Relaxed structures: amorphous SiO2/HfO2 with an oxide layer of 50% Nd and 50% Sm

Each slab has the added oxide between SiO2 below and HfO2 above. Learned potentials melted, quenched and relaxed it. DFT then relaxed only its middle, for up to 12 steps.

A slab (Hf24Nd4O108Si24Sm4), relaxed in r2SCAN:
164
Lattice="10.5 0 0 0 10.5 0 0 0 29" pbc="T T F"
O 6.786 10.088 5.076
O 1.712 0.873 5.205
O 9.535 0.22 5.281
O 4.285 0.281 5.269
O 4.627 8.132 5.335
O 7.779 2.079 5.636
O 3.583 2.873 5.628
O 4.343 5.45 5.583
O 2.183 6.984 5.651
Si 5.308 9.598 5.687
Si 8.001 0.454 5.814
Si 3.167 1.306 5.837
Si 0.483 0.132 6.016
Si 3.774 6.914 6.047
O 9.868 6.897 5.96
O 8.024 4.979 6.227
O 0.832 9.074 6.29
Si 4.42 4.039 6.411
Si 0.841 7.464 6.439
Si 7.532 3.424 6.559
O 5.934 3.531 6.618
Si 8.569 6.41 6.85
O 7.524 7.674 7.092
O 5.565 9.463 7.284
O 7.997 10.326 7.343
O 3.092 1.121 7.442
O 0.487 0.898 7.463
O 3.866 6.94 7.692
Si 7.041 9.083 7.845
O 8.294 2.97 7.911
O 3.903 4.361 7.925
O 1.005 6.893 7.963
Si 1.804 0.98 8.408
O 9.058 6.115 8.36
Si 3.947 5.738 8.798
O 1.61 2.347 9.332
O 6.975 9.005 9.432
Si 8.224 2.714 9.498
Si 1.277 6.663 9.518
O 2.303 10.356 9.452
O 5.287 5.693 9.636
O 9.18 1.416 9.798
O 2.658 5.898 9.756
Si 9.091 5.678 9.929
O 8.879 4.044 10.176
O 1.19 8.118 10.161
O 6.809 2.481 10.296
O 0.172 5.761 10.288
O 4.875 10.39 10.455
Si 6.019 9.241 10.732
Si 3.296 10.491 10.757
Si 1.888 2.511 10.921
O 8.232 6.426 11.068
Si 9.849 0.986 11.196
O 3.046 1.482 11.342
O 5.257 8.015 11.305
O 10.453 10.026 11.344
O 0.443 2.129 11.635
Si 1.134 8.871 11.567
O 2.224 3.889 11.673
Si 6.284 2.85 11.826
O 4.826 3.575 11.815
Sm 5.799 5.979 11.761
O 2.611 9.493 11.836
O 7.185 9.732 11.821
O 8.741 1.319 12.331
O 7.242 3.972 12.463
Si 3.515 4.1 12.693
O 0.628 7.933 12.733
O 6.238 1.511 12.778
Sm 9.442 3.765 12.806
Si 7.45 0.429 12.874
O 3.704 5.672 12.955
Nd 8.828 7.662 13.143
O 6.61 7.007 13.696
O 9.981 5.65 13.778
O 3.334 3.32 14.07
O 7.965 10.3 14.241
Sm 1.727 6.461 14.286
O 9.251 3.008 14.866
O 8.593 7.36 15.409
O 1.562 8.174 15.44
O 4.067 0.489 15.55
Hf 6.705 7.132 15.607
Nd 8.71 1.145 15.993
Sm 4.013 2.665 16.004
Nd 9.396 5.099 16.009
O 1.248 5.106 16.079
O 6.795 5.253 16.223
O 6.091 9.064 16.177
Si 5.364 0.013 16.311
O 6.33 1.382 16.285
Nd 1.233 8.67 17.52
O 10.307 0.405 17.566
O 10.346 6.584 17.776
O 2.637 3.224 17.854
O 0.016 3.41 17.918
O 5.263 3.425 17.909
O 5.32 6.98 17.885
O 2.467 0.175 18.014
O 7.849 3.32 17.992
O 2.585 6.779 18.01
O 5.156 10.47 17.972
Hf 1.306 5.183 18.141
O 7.741 7.025 18.07
O 7.713 10.49 18.084
Hf 6.472 5.203 18.275
Hf 1.183 1.725 18.407
Hf 6.48 1.762 18.481
Hf 6.482 8.678 18.452
O 10.191 8.725 19.404
Hf 9.223 6.92 19.491
Hf 3.852 6.957 19.513
Hf 9.164 10.424 19.535
Hf 3.867 3.457 19.563
Hf 9.195 3.471 19.572
Hf 3.711 10.402 19.574
O 5.011 5.195 19.709
O 4.985 1.693 19.807
O 10.327 5.165 19.784
O 5.024 8.711 19.776
O 10.289 1.658 19.864
O 2.506 5.064 19.946
O 7.765 5.147 19.913
O 2.466 1.736 20.042
O 7.757 1.712 20.036
O 2.548 8.7 19.97
O 7.746 8.734 20.032
O 3.652 3.437 21.669
O 8.903 3.433 21.665
O 3.652 6.936 21.668
O 8.901 6.932 21.666
O 3.652 10.434 21.668
O 8.901 10.432 21.666
O 1.123 3.433 21.864
O 6.374 3.432 21.863
O 1.124 6.935 21.863
O 6.373 6.932 21.861
O 1.124 10.435 21.864
O 6.373 10.433 21.861
Hf 7.486 1.683 22.148
Hf 7.487 5.183 22.148
Hf 7.486 8.683 22.149
Hf 2.236 1.684 22.152
Hf 2.237 5.186 22.152
Hf 2.238 8.685 22.151
Hf 4.901 3.433 23.253
Hf 10.149 3.432 23.252
Hf 4.9 6.932 23.252
Hf 10.149 6.932 23.251
Hf 4.9 10.432 23.253
Hf 10.15 10.432 23.253
O 3.603 1.686 23.626
O 8.852 1.686 23.623
O 3.603 5.189 23.628
O 8.852 5.184 23.624
O 3.603 8.686 23.627
O 8.852 8.684 23.624
O 0.794 1.682 23.676
O 6.045 1.683 23.674
O 0.793 5.183 23.674
O 6.045 5.182 23.674
O 0.794 8.683 23.676
O 6.046 8.682 23.672

A slab (Hf24Nd4O108Si24Sm4), relaxed in r2SCAN:
164
Lattice="10.5 0 0 0 10.5 0 0 0 29" pbc="T T F"
O 10.209 9.089 5.139
O 7.659 10.104 5.129
O 9.969 1.146 5.226
O 5.818 1.536 5.244
O 5.078 9.391 5.204
O 4.571 6.675 5.32
O 2.568 8.235 5.339
O 1.618 2.688 5.489
Si 6.171 0 5.705
O 4.926 4.071 5.691
O 2.42 5.132 5.73
Si 9.177 10.267 5.659
Si 4.148 8.184 5.793
O 7.561 3.459 5.878
Si 1.2 8.951 5.853
O 1.77 10.483 5.865
Si 0.911 1.338 5.995
Si 6.017 2.934 6.083
Si 4.015 5.354 6.108
Si 1.333 4.062 6.324
O 10.188 4.301 6.331
Si 8.727 3.839 6.968
O 0.701 8.116 7.157
O 6.209 0.022 7.335
O 9.097 10.41 7.299
O 4.386 8.223 7.416
O 0.667 1.459 7.595
O 5.759 2.565 7.654
O 4.184 5.686 7.717
O 1.819 3.884 7.845
O 8.077 5.046 7.829
O 8.884 2.545 7.941
Si 9.695 1.157 8.185
Si 5.887 1.155 8.445
Si 4.749 7.035 8.476
O 6.361 6.863 8.686
Si 0.97 7.788 8.692
O 1.123 6.219 8.752
Si 1.29 4.663 9.137
Si 7.44 5.711 9.143
O 7.173 0.974 9.399
O 4.587 1.159 9.398
O 2.216 8.518 9.426
O 10.202 8.501 9.535
O 9.942 0.641 9.71
O 10.301 4.276 9.709
O 8.674 6.326 10.048
O 4.133 6.905 9.99
O 6.808 4.531 10.086
O 4.536 9.313 10.3
O 2.325 4.502 10.36
Si 9.814 9.734 10.539
Si 3.353 8.252 10.554
Si 4.478 0.355 10.81
Si 9.641 5.269 10.852
Si 7.304 0.818 10.999
O 8.247 9.956 11.188
O 7.74 2.284 11.499
Si 7.251 3.844 11.547
O 5.864 0.516 11.668
O 3.226 0.663 11.707
O 0.448 5.835 11.68
Si 1.652 4.67 11.835
O 8.664 4.585 11.934
O 0.045 9.533 11.967
O 3.019 8.089 12.097
O 0.83 3.31 12.168
O 6.044 4.161 12.525
Sm 4.866 6.071 12.501
O 2.84 4.96 12.857
Sm 1.908 10.132 13.1
O 6.789 7.215 13.307
Nd 8.445 8.742 13.576
Si 0.576 2.841 13.704
O 9.547 2.328 13.871
O 7.672 0.374 13.963
O 1.727 1.786 14.088
O 0.823 4.137 14.64
Si 8.931 1.109 14.7
O 4.756 5.512 14.667
O 10.099 10.466 14.818
Nd 3.246 3.778 14.905
O 2.217 9.219 15.154
Sm 6.574 6.41 15.383
O 9.867 7.919 15.566
Nd 6.125 0.272 15.803
O 7.086 8.67 15.754
O 4.134 1.614 15.949
Nd 0.204 5.816 16.008
O 8.277 1.535 16.125
O 8.398 5.197 16.058
Hf 0.643 9.375 16.2
O 2.403 5.249 16.484
O 1.306 7.703 17.608
O 4.538 10.038 17.672
O 9.819 10.316 17.69
Hf 3.406 1.483 17.756
O 4.423 3.427 17.812
O 6.802 6.542 17.819
Sm 8.291 8.431 17.806
O 1.932 10.334 17.8
O 1.944 2.971 17.896
O 7.051 3.119 17.925
O 7.113 10.464 17.926
Hf 8.137 4.865 17.985
O 4.038 6.764 18.038
Hf 8.46 1.559 18.212
O 9.626 3.452 18.236
Hf 3.144 4.872 18.232
Hf 3.211 8.59 18.22
O 9.641 6.229 18.297
O 4.652 1.459 19.407
Hf 0.695 3.034 19.442
Hf 0.538 7.05 19.442
Hf 0.554 10.292 19.422
Hf 5.735 3.244 19.456
Hf 5.641 6.75 19.485
Hf 5.801 10.22 19.46
O 9.889 1.428 19.68
O 1.605 5.044 19.693
O 4.57 8.556 19.742
O 9.88 8.598 19.656
O 4.597 4.987 19.804
O 7.073 8.468 19.823
O 1.909 1.421 19.943
O 7.172 1.513 19.933
O 7.179 4.976 19.892
O 1.978 8.569 19.904
O 0.745 3.251 21.56
O 5.996 3.254 21.564
O 0.75 6.754 21.562
O 5.999 6.752 21.563
O 0.748 10.256 21.563
O 5.999 10.255 21.564
O 3.274 3.253 21.762
O 8.524 3.252 21.759
O 3.277 6.752 21.761
O 8.527 6.753 21.758
O 3.277 10.254 21.761
O 8.525 10.253 21.767
Hf 2.163 1.502 22.046
Hf 7.413 1.503 22.049
Hf 2.163 5.003 22.047
Hf 7.412 5.003 22.046
Hf 2.165 8.503 22.046
Hf 7.414 8.502 22.048
Hf 10 3.251 23.147
Hf 9.999 6.751 23.148
Hf 4.75 10.253 23.149
Hf 4.748 3.252 23.151
Hf 4.751 6.751 23.15
Hf 10.003 10.252 23.151
O 0.798 1.504 23.52
O 6.047 1.504 23.522
O 0.795 5.002 23.517
O 6.046 5.002 23.52
O 0.797 8.504 23.519
O 6.047 8.501 23.521
O 3.605 1.503 23.573
O 8.857 1.504 23.575
O 3.604 5.003 23.575
O 8.855 5.003 23.57
O 3.607 8.503 23.572
O 8.856 8.5 23.574

A slab (Hf24Nd4O108Si24Sm4), relaxed in r2SCAN:
164
Lattice="10.5 0 0 0 10.5 0 0 0 30" pbc="T T F"
O 7.376 3.233 5.281
O 6.539 0.26 5.689
Si 7.037 1.801 6.066
O 9.09 5.178 6.181
O 6.461 5.6 6.235
Si 7.638 4.477 6.322
O 8.537 1.467 6.593
O 4.227 7.091 6.694
O 10.352 9.984 6.65
O 5.668 2.308 6.806
O 6.605 8.215 6.753
O 0.634 2.072 6.874
O 10.481 7.232 6.909
Si 6.073 9.755 6.905
O 4.453 9.65 7.042
Si 5.798 6.813 7.064
Si 9.944 0.983 7.18
O 2.06 8.692 7.176
O 3.15 3.108 7.271
O 0.946 4.693 7.282
Si 10.15 5.696 7.306
Si 0.469 8.68 7.426
Si 3.575 8.362 7.512
Si 1.544 3.213 7.612
O 7.687 3.846 7.82
Si 4.573 2.698 7.931
O 6.627 10.364 8.321
O 5.784 6.479 8.671
O 9.738 0.863 8.781
O 5.279 3.87 8.846
O 9.519 5.755 8.799
O 4.537 1.378 8.887
O 0.088 8.867 9.008
O 3.736 7.984 9.101
O 1.504 2.949 9.199
Si 6.876 3.673 9.204
Si 5.978 0.838 9.453
O 6.958 2.135 9.69
Si 4.62 6.803 9.801
Si 10.155 10.227 9.831
Si 8.734 5.786 10.194
O 7.568 4.619 10.309
O 3.624 5.703 10.344
O 0.893 0.526 10.518
O 7.992 7.182 10.505
Si 1.17 2.144 10.574
O 6.214 0.043 10.855
O 8.941 9.964 10.855
O 10.392 2.963 11.132
O 5.423 7.365 11.144
O 9.808 5.556 11.385
O 2.353 2.213 11.69
Si 6.917 7.332 11.757
Si 7.577 10.269 11.751
Si 10.209 4.167 12.201
Sm 3.021 5.771 12.445
O 7.354 8.771 12.443
O 1.286 7.678 12.528
O 2.312 10.284 12.786
O 7.888 0.805 12.902
O 7.347 6.284 12.89
O 1.075 4.605 12.993
Si 2.269 1.389 13.114
O 4.712 4.827 13.226
O 9.096 3.805 13.261
Si 1.891 8.866 13.417
Nd 6.649 3.936 13.513
Nd 9.504 7.405 13.511
O 3.657 1.778 13.873
O 0.951 1.74 13.979
O 3.244 8.245 14.135
O 0.713 9.122 14.523
Sm 9.355 0.51 14.672
Nd 0.44 3.789 15.144
O 9.502 5.858 15.075
Si 4.457 1.383 15.224
O 4.8 10.268 15.163
O 5.752 2.31 15.408
O 9.044 8.67 15.532
Si 3.93 8.921 15.476
O 9.15 2.438 15.622
O 7.283 4.327 15.658
O 7.508 0.441 16.188
O 2.563 4.464 16.165
Si 8.423 5.344 16.177
O 4.858 7.811 16.16
O 3.413 1.573 16.498
O 2.714 9.345 16.489
Hf 0.403 8.925 16.604
Hf 7.545 2.365 16.715
O 0.096 0.368 16.762
Nd 7.062 8.886 16.906
O 7.587 6.47 16.996
O 9.395 4.522 17.194
O 1.12 7.19 17.383
Sm 3.402 6.593 17.596
Hf 3.111 3.391 17.684
Hf 3.162 0.291 18.164
O 4.598 4.644 18.341
O 9.137 9.169 18.327
O 8.561 1.626 18.431
O 7.058 3.593 18.435
O 4.848 9.774 18.375
O 1.409 9.691 18.583
O 1.695 1.837 18.684
O 1.685 4.472 18.671
Hf 6.669 5.618 18.734
Sm 10.367 5.84 18.727
Hf 10.25 0.59 18.805
O 5.516 7.215 18.808
O 4.248 1.949 18.891
O 8.193 6.612 19.526
O 3.115 7.444 19.689
Hf 8.245 2.864 20.111
Hf 4.919 8.695 20.051
Hf 5.124 3.193 20.172
Hf 8.71 8.417 20.196
Hf 1.575 8.556 20.242
O 10.155 1.975 20.324
Hf 1.3 3.235 20.251
O 0.019 7.365 20.342
O 6.825 9.263 20.505
O 6.66 1.939 20.632
O 10.228 4.479 20.591
O 6.645 4.647 20.611
O 3.251 9.904 20.6
O 10.232 9.879 20.625
O 3.255 3.924 20.702
O 1.504 3.323 22.302
O 4.998 3.323 22.3
O 8.501 3.328 22.296
O 1.499 8.574 22.298
O 5.007 8.575 22.297
O 8.498 8.576 22.299
O 1.5 0.599 22.498
O 5.004 0.599 22.492
O 8.502 0.604 22.483
O 1.504 5.848 22.494
O 5.002 5.851 22.49
O 8.501 5.851 22.491
Hf 3.252 4.734 22.786
Hf 6.75 4.735 22.781
Hf 10.251 4.737 22.781
Hf 3.251 9.986 22.781
Hf 6.754 9.983 22.781
Hf 10.249 9.986 22.782
Hf 1.501 2.072 23.886
Hf 5.003 2.068 23.883
Hf 8.501 2.07 23.878
Hf 1.502 7.32 23.882
Hf 5.003 7.32 23.881
Hf 8.501 7.32 23.883
O 3.253 0.921 24.309
O 6.756 0.919 24.306
O 10.247 0.922 24.309
O 3.251 3.362 24.26
O 6.75 3.361 24.252
O 10.25 3.364 24.253
O 3.253 6.172 24.309
O 6.75 6.17 24.308
O 10.251 6.172 24.307
O 3.252 8.613 24.25
O 6.751 8.612 24.257
O 10.246 8.613 24.254

A slab (Hf24Nd4O108Si24Sm4), relaxed in r2SCAN:
164
Lattice="10.5 0 0 0 10.5 0 0 0 30" pbc="T T F"
O 6.931 1.698 5.45
O 6.355 4.455 5.679
O 7.755 9.486 5.674
O 8.863 3.273 5.799
O 6.727 7.056 5.949
O 9.401 7.14 6.037
Si 7.271 3.165 6.094
Si 6.895 0.259 6.251
O 0.881 2.665 6.287
Si 8.002 7.991 6.336
O 5.298 10.439 6.254
O 4.234 6.1 6.364
Si 5.842 5.8 6.495
O 1.516 6.285 6.502
O 3.029 1.208 6.872
Si 10.006 3.238 6.936
O 3.01 3.944 6.894
Si 10.464 6.344 7.043
Si 2.876 5.554 7.088
Si 2.219 2.569 7.206
O 10.113 4.796 7.382
Si 4.367 0.51 7.457
O 7.133 3.147 7.707
O 7.339 0.576 7.81
O 8.03 8.326 7.92
O 6.109 5.636 8.082
O 9.803 2.257 8.254
O 5.075 1.674 8.36
O 4.183 9.731 8.419
O 10.271 7.116 8.467
Si 6.678 1.872 8.577
O 2.779 5.827 8.687
O 1.797 2.549 8.786
Si 8.895 7.682 9.125
Si 0.149 2.717 9.578
Si 6.452 6.167 9.566
O 8.031 6.481 9.682
O 5.613 7.607 9.75
Si 4.866 9.117 9.828
O 4.044 3.693 9.944
Si 3.133 4.974 10.037
O 7.027 2.281 10.106
O 9.332 3.648 10.293
O 5.749 10.332 10.353
O 6.614 4.811 10.496
O 9.36 8.412 10.487
O 1.619 4.67 10.694
O 0.528 1.842 10.878
Si 7.746 3.639 10.865
O 3.576 9.019 10.885
Nd 4.714 1.823 11.019
O 3.787 6.057 11.069
O 10.415 6.288 11.92
Si 9.402 7.553 11.87
Si 1.068 5.189 12.138
Si 1.286 2.32 12.232
O 2.852 2.262 12.198
O 7.511 3.384 12.442
Si 3.491 9.119 12.5
O 7.959 7.125 12.598
Si 3.815 6.131 12.685
O 0.583 3.753 12.804
O 9.675 8.68 13.014
O 1.98 9.562 12.964
O 4.588 10.255 12.97
O 2.251 5.726 13.118
O 3.909 7.697 13.16
O 4.894 5.208 13.372
O 0.727 1.403 13.456
O 7.131 9.505 13.609
Si 8.214 8.325 13.732
Si 5.758 10.253 14.137
Si 1.248 10.476 14.109
Nd 6.241 3.771 14.421
O 6.126 1.331 14.492
O 10.337 10.162 14.864
Sm 10.253 3.073 15.055
O 8.539 7.795 15.242
O 2.312 0.214 15.269
O 5.324 9.528 15.491
O 0.48 5.066 15.553
O 8.259 4.008 15.727
O 4.273 4.553 16.224
Nd 2.502 5.849 16.361
Hf 9.79 9.17 16.424
Sm 9.284 5.941 16.559
Sm 6.105 0.583 16.848
O 1.013 2.543 16.785
O 0.587 7.656 16.861
O 4.096 1.532 16.991
Hf 2.219 0.953 17.116
O 8.088 9.708 17.321
O 0.468 10.19 17.644
Nd 4.364 3.54 18.298
O 2.257 4.81 18.433
O 6.245 4.895 18.599
O 9.741 4.923 18.551
O 6.24 2.026 18.669
O 2.754 7.382 18.698
O 2.787 9.952 18.662
O 9.438 7.715 18.763
O 5.872 9.964 18.837
O 2.383 2.103 18.924
O 9.734 2.108 18.862
O 5.989 7.492 18.897
Hf 1.052 8.591 18.86
Sm 7.905 3.494 18.993
Hf 0.808 3.432 19.068
Hf 7.628 8.708 19.089
Hf 4.332 8.689 19.343
O 4.268 4.936 20.342
Hf 2.571 5.957 20.306
Hf 6.07 5.962 20.293
Hf 9.578 6.158 20.332
O 0.758 10.136 20.286
O 7.999 10.216 20.286
Hf 2.624 0.803 20.44
Hf 6.033 0.937 20.376
Hf 9.654 0.898 20.438
O 0.802 4.875 20.571
O 7.925 5.014 20.615
O 0.872 7.446 20.64
O 4.353 2.095 20.776
O 7.834 7.497 20.798
O 4.288 10.092 20.766
O 7.799 2.147 20.866
O 0.841 2.198 20.874
O 4.26 7.401 20.864
O 2.58 1.039 22.489
O 6.083 1.04 22.488
O 9.578 1.033 22.486
O 2.575 6.288 22.487
O 6.081 6.29 22.484
O 9.584 6.283 22.485
O 2.581 3.564 22.677
O 6.08 3.566 22.675
O 9.58 3.559 22.681
O 2.581 8.814 22.678
O 6.08 8.816 22.676
O 9.582 8.811 22.677
Hf 0.831 2.446 22.969
Hf 4.33 2.449 22.97
Hf 7.829 2.446 22.971
Hf 0.83 7.694 22.971
Hf 4.329 7.7 22.967
Hf 7.829 7.697 22.965
Hf 2.58 5.032 24.069
Hf 6.08 5.033 24.066
Hf 9.581 5.031 24.069
Hf 2.581 10.281 24.07
Hf 6.081 10.282 24.069
Hf 9.58 10.28 24.069
O 0.828 1.071 24.441
O 4.331 1.074 24.44
O 7.831 1.073 24.445
O 0.828 6.322 24.445
O 4.329 6.324 24.437
O 7.83 6.324 24.437
O 0.832 3.88 24.495
O 4.331 3.883 24.495
O 7.827 3.883 24.495
O 0.831 9.13 24.497
O 4.332 9.132 24.497
O 7.829 9.132 24.492

A slab (Hf24Nd4O108Si24Sm4), relaxed in r2SCAN:
164
Lattice="10.5 0 0 0 10.5 0 0 0 30" pbc="T T F"
O 0.493 5.216 5.432
O 2.573 7.153 5.62
O 10.473 7.84 5.875
O 10.097 2.412 6.035
Si 1.056 6.641 6.057
O 5.292 7.533 6.139
O 3.752 9.564 6.172
O 7.954 8.522 6.285
Si 0.107 3.94 6.424
O 7.368 5.939 6.499
Si 3.743 7.962 6.472
O 5.491 1.182 6.638
Si 6.806 7.455 6.755
Si 9.496 8.738 6.827
O 10.063 10.273 6.762
O 2.925 1.389 6.911
Si 4.159 0.345 7.064
Si 9.605 1.288 7.144
O 1.523 3.655 7.128
O 8.011 1.134 7.172
O 6.892 3.44 7.292
O 9.396 4.462 7.361
Si 7.82 4.749 7.525
Si 6.64 1.864 7.569
O 1.114 6.364 7.649
Si 2.595 2.684 7.801
O 3.295 7.754 8.036
O 3.906 3.559 8.12
O 6.683 7.696 8.367
O 9.544 8.254 8.388
O 10.08 1.79 8.637
O 5.128 5.672 8.588
O 4.412 10.347 8.6
Si 2.109 6.927 8.781
O 7.615 5.301 9.043
O 6.284 1.548 9.135
O 2.072 2.208 9.237
Si 4.027 4.717 9.241
Si 6.416 6.373 9.251
O 2.731 5.645 9.524
Si 5.347 0.429 9.824
Si 10.106 7.737 9.803
O 1.236 7.84 9.786
Si 0.572 2.285 9.899
O 9.577 6.215 10.139
O 4.279 3.923 10.619
O 4.278 1.2 10.721
O 0.576 3.767 10.728
O 6.04 6.785 10.717
O 6.259 9.968 10.797
O 0.287 1.243 11.103
O 9.559 8.231 11.3
Si 4.109 2.585 11.52
Si 9.243 6.635 11.706
Si 0.897 4.564 12.164
O 2.714 2.298 12.291
Si 6.207 6.751 12.301
O 2.381 5.252 12.351
Si 6.528 9.741 12.434
O 10.335 5.773 12.523
O 7.815 6.449 12.492
O 5.304 2.747 12.579
O 5.813 8.255 12.787
Hf 1.034 1.543 12.887
O 5.121 5.735 12.912
O 5.325 0.162 13.105
O 7.846 9.929 13.265
O 0.631 3.496 13.383
Si 3.549 5.604 13.477
O 1.5 10.151 13.566
Si 5.573 1.683 13.771
Sm 3.63 9.203 13.971
O 3.295 7.033 14.199
O 7.019 1.923 14.343
O 3.534 4.436 14.566
O 4.381 1.701 14.855
O 0.313 1.304 14.972
Si 0.894 10.255 15.146
Nd 8.141 0.357 15.602
O 10.159 9.299 15.553
Nd 1.549 3.83 15.758
O 4.728 9.042 15.781
O 2.205 9.929 16.015
Nd 5.057 3.658 16.313
O 0.503 5.659 16.533
Nd 9.343 7.297 16.501
Sm 4.473 6.969 16.619
O 7.556 8.963 16.71
Sm 4.297 0.495 16.793
O 6.313 5.572 16.755
O 6.383 1.819 16.914
O 2.818 2.419 17.08
O 3.105 5.075 17.122
O 2.994 7.387 18.317
Hf 1.627 5.743 18.411
O 0.229 7.375 18.416
O 8.19 0.411 18.475
O 0.369 0.564 18.501
O 0.73 3.787 18.512
O 8.172 3.808 18.5
O 8.181 7.125 18.482
O 5.64 0.089 18.631
O 5.555 3.772 18.626
O 5.626 7.403 18.587
O 3.059 0.373 18.662
Hf 7.069 9.057 18.697
Sm 1.659 9.153 18.703
Hf 1.759 2.009 18.828
Hf 6.948 5.484 18.808
Hf 7.004 2.064 18.863
O 3.186 5.457 19.947
Hf 9.585 0.365 20.084
Hf 9.667 3.834 20.053
Hf 4.291 7.336 20.115
Hf 9.568 7.265 20.138
Hf 4.391 0.206 20.203
O 3.208 2.283 20.203
Hf 4.366 3.883 20.231
O 8.468 9.048 20.16
O 8.517 2.114 20.335
O 8.462 5.508 20.342
O 0.511 5.638 20.415
O 3.227 9.012 20.392
O 5.764 1.997 20.549
O 5.742 5.592 20.544
O 0.519 2.096 20.578
O 5.754 9.031 20.595
O 0.417 9.093 20.578
O 4.612 0.325 22.234
O 9.863 0.322 22.23
O 4.613 3.829 22.236
O 9.864 3.823 22.226
O 4.612 7.325 22.237
O 9.861 7.322 22.227
O 1.892 0.321 22.433
O 7.142 0.321 22.42
O 1.894 3.82 22.43
O 7.143 3.821 22.421
O 1.893 7.323 22.432
O 7.139 7.319 22.428
Hf 0.78 2.071 22.715
Hf 6.028 2.071 22.711
Hf 0.78 5.571 22.712
Hf 6.025 5.569 22.719
Hf 0.779 9.07 22.715
Hf 6.027 9.071 22.714
Hf 3.367 0.321 23.822
Hf 8.613 0.319 23.812
Hf 3.365 3.821 23.823
Hf 8.616 3.819 23.811
Hf 3.365 7.321 23.823
Hf 8.616 7.318 23.813
O 2.22 2.071 24.247
O 4.663 2.075 24.188
O 7.469 2.069 24.235
O 9.911 2.074 24.186
O 2.219 5.572 24.243
O 4.662 5.572 24.198
O 7.47 5.567 24.241
O 9.911 5.569 24.183
O 2.221 9.072 24.246
O 4.664 9.074 24.192
O 7.471 9.072 24.236
O 9.912 9.067 24.186

A slab (Hf24Nd4O108Si24Sm4), relaxed in r2SCAN:
164
Lattice="10.5 0 0 0 10.5 0 0 0 29" pbc="T T F"
O 1.396 0.926 5.062
O 4.021 1.155 5.103
O 2.792 8.955 5.108
O 6.609 2.054 5.257
O 0.823 3.657 5.367
Si 2.76 0.124 5.522
O 9.337 1.757 5.509
O 4.731 3.863 5.632
O 4.261 6.503 5.559
Si 0.438 2.083 5.752
Si 5.057 2.26 5.79
Si 2.963 7.455 5.939
O 1.676 6.366 5.956
O 9.622 5.495 6.168
Si 7.914 2.068 6.262
Si 0.707 5.04 6.306
Si 5.08 5.308 6.357
O 6.716 5.609 6.37
Si 8.201 5.135 6.939
O 8.079 3.522 6.966
O 2.84 0.066 7.141
O 0.707 1.94 7.334
O 5.08 1.998 7.402
O 3.342 8.028 7.416
O 7.493 1.018 7.453
O 5.368 9.921 7.716
O 1.086 4.467 7.818
O 4.499 5.243 7.886
Si 3.788 9.513 7.909
Si 6.01 0.874 8.132
O 8.447 5.785 8.396
Si 0.792 3.009 8.537
O 7.668 8.419 8.886
Si 8.625 7.144 9.206
Si 4.842 5.124 9.44
O 9.965 3.047 9.457
O 10.092 7.652 9.534
O 3.592 9.772 9.494
O 1.995 2.626 9.551
O 5.783 0.812 9.759
O 6.411 5.074 9.754
O 4.232 6.436 10.126
O 4.244 3.808 10.161
O 1.986 7.659 10.257
Si 7.207 8.648 10.459
O 2.021 5.062 10.574
Si 0.591 8.306 10.642
Si 4.75 10.222 10.552
Si 2.687 3.575 10.657
O 7.823 6.999 10.747
O 5.677 8.842 10.742
Si 2.807 6.456 10.911
O 0.736 9.932 10.852
Si 9.41 3.129 10.99
O 8.531 4.491 11.046
Si 7.233 5.393 11.119
O 8.168 9.674 11.182
O 8.543 1.781 11.265
O 4.164 0.083 11.967
O 0.055 3.339 12.095
Si 8.342 0.468 12.195
O 2.864 3.1 12.167
O 0.188 8.104 12.24
O 6.422 5.473 12.444
O 3.133 6.569 12.454
Si 0.521 9.729 12.504
O 9.737 0.086 12.995
Sm 4.503 4.605 13.093
O 7.196 0.515 13.281
Sm 3.239 1.38 13.572
O 1.654 10.033 13.584
O 5.269 2.611 13.758
Si 10.329 3.474 13.754
O 8.735 3.115 13.957
Nd 3.848 8.12 14.102
O 6.205 8.375 14.322
O 0.877 2.364 14.355
O 0.128 4.923 14.396
Hf 7.072 2.224 14.695
O 4.398 5.923 14.793
Hf 7.401 9.569 15.342
O 8.53 0.866 15.478
Sm 0.191 0.612 15.562
O 3.761 9.843 15.644
O 6 0.61 15.743
O 2.159 7.527 15.683
Sm 0.294 6.586 15.843
O 3.279 1.679 15.862
O 9.559 8.823 15.908
O 6.568 3.653 16.032
Nd 6.102 6.093 16.097
Si 4.497 0.634 16.439
O 7.126 8.112 16.704
Nd 2.746 3.346 17.408
O 0.58 2.204 17.51
O 4.832 1.982 17.636
Nd 2.739 8.65 17.612
O 0.829 4.885 17.683
O 4.819 7.381 17.738
O 0.829 10.162 17.707
O 4.72 4.762 17.777
O 8.021 4.962 17.841
O 4.676 10.126 17.887
O 8.099 2.373 17.979
Hf 9.605 8.98 17.997
O 7.869 10.172 17.962
Hf 6.306 3.386 18.081
O 0.438 7.442 18.143
Hf 9.735 3.499 18.287
Hf 6.34 8.649 18.478
O 8.342 7.781 18.986
O 2.727 2.004 19.247
Hf 1.019 0.876 19.385
Hf 1.172 5.978 19.426
Hf 4.463 6.042 19.373
O 2.779 7.178 19.405
Hf 4.462 0.904 19.498
Hf 7.996 0.974 19.5
Hf 7.858 5.988 19.559
O 6.229 2.026 19.7
O 9.845 2.153 19.792
O 2.738 4.711 19.829
O 6.133 7.161 19.836
O 9.775 10.049 19.849
O 6.261 4.651 19.871
O 9.76 4.952 19.883
O 2.716 10.078 19.895
O 6.23 10.023 19.991
O 0.992 0.659 21.579
O 4.501 0.659 21.581
O 7.991 0.659 21.582
O 0.996 5.91 21.578
O 4.499 5.907 21.58
O 7.993 5.909 21.58
O 0.996 3.379 21.768
O 4.498 3.378 21.77
O 8 3.379 21.772
O 0.992 8.63 21.782
O 4.495 8.629 21.779
O 7.99 8.628 21.78
Hf 2.747 4.493 22.057
Hf 6.248 4.495 22.057
Hf 9.747 4.493 22.058
Hf 2.743 9.741 22.063
Hf 6.243 9.746 22.068
Hf 9.74 9.742 22.065
Hf 0.994 1.906 23.162
Hf 4.496 1.907 23.163
Hf 7.996 1.907 23.166
Hf 0.992 7.152 23.168
Hf 4.494 7.154 23.168
Hf 7.99 7.153 23.169
O 2.744 0.607 23.535
O 6.244 0.611 23.544
O 9.741 0.608 23.538
O 2.743 5.854 23.535
O 6.245 5.856 23.538
O 9.744 5.856 23.537
O 2.744 3.049 23.581
O 6.246 3.053 23.583
O 9.748 3.051 23.587
O 2.743 8.296 23.591
O 6.241 8.3 23.597
O 9.739 8.297 23.593
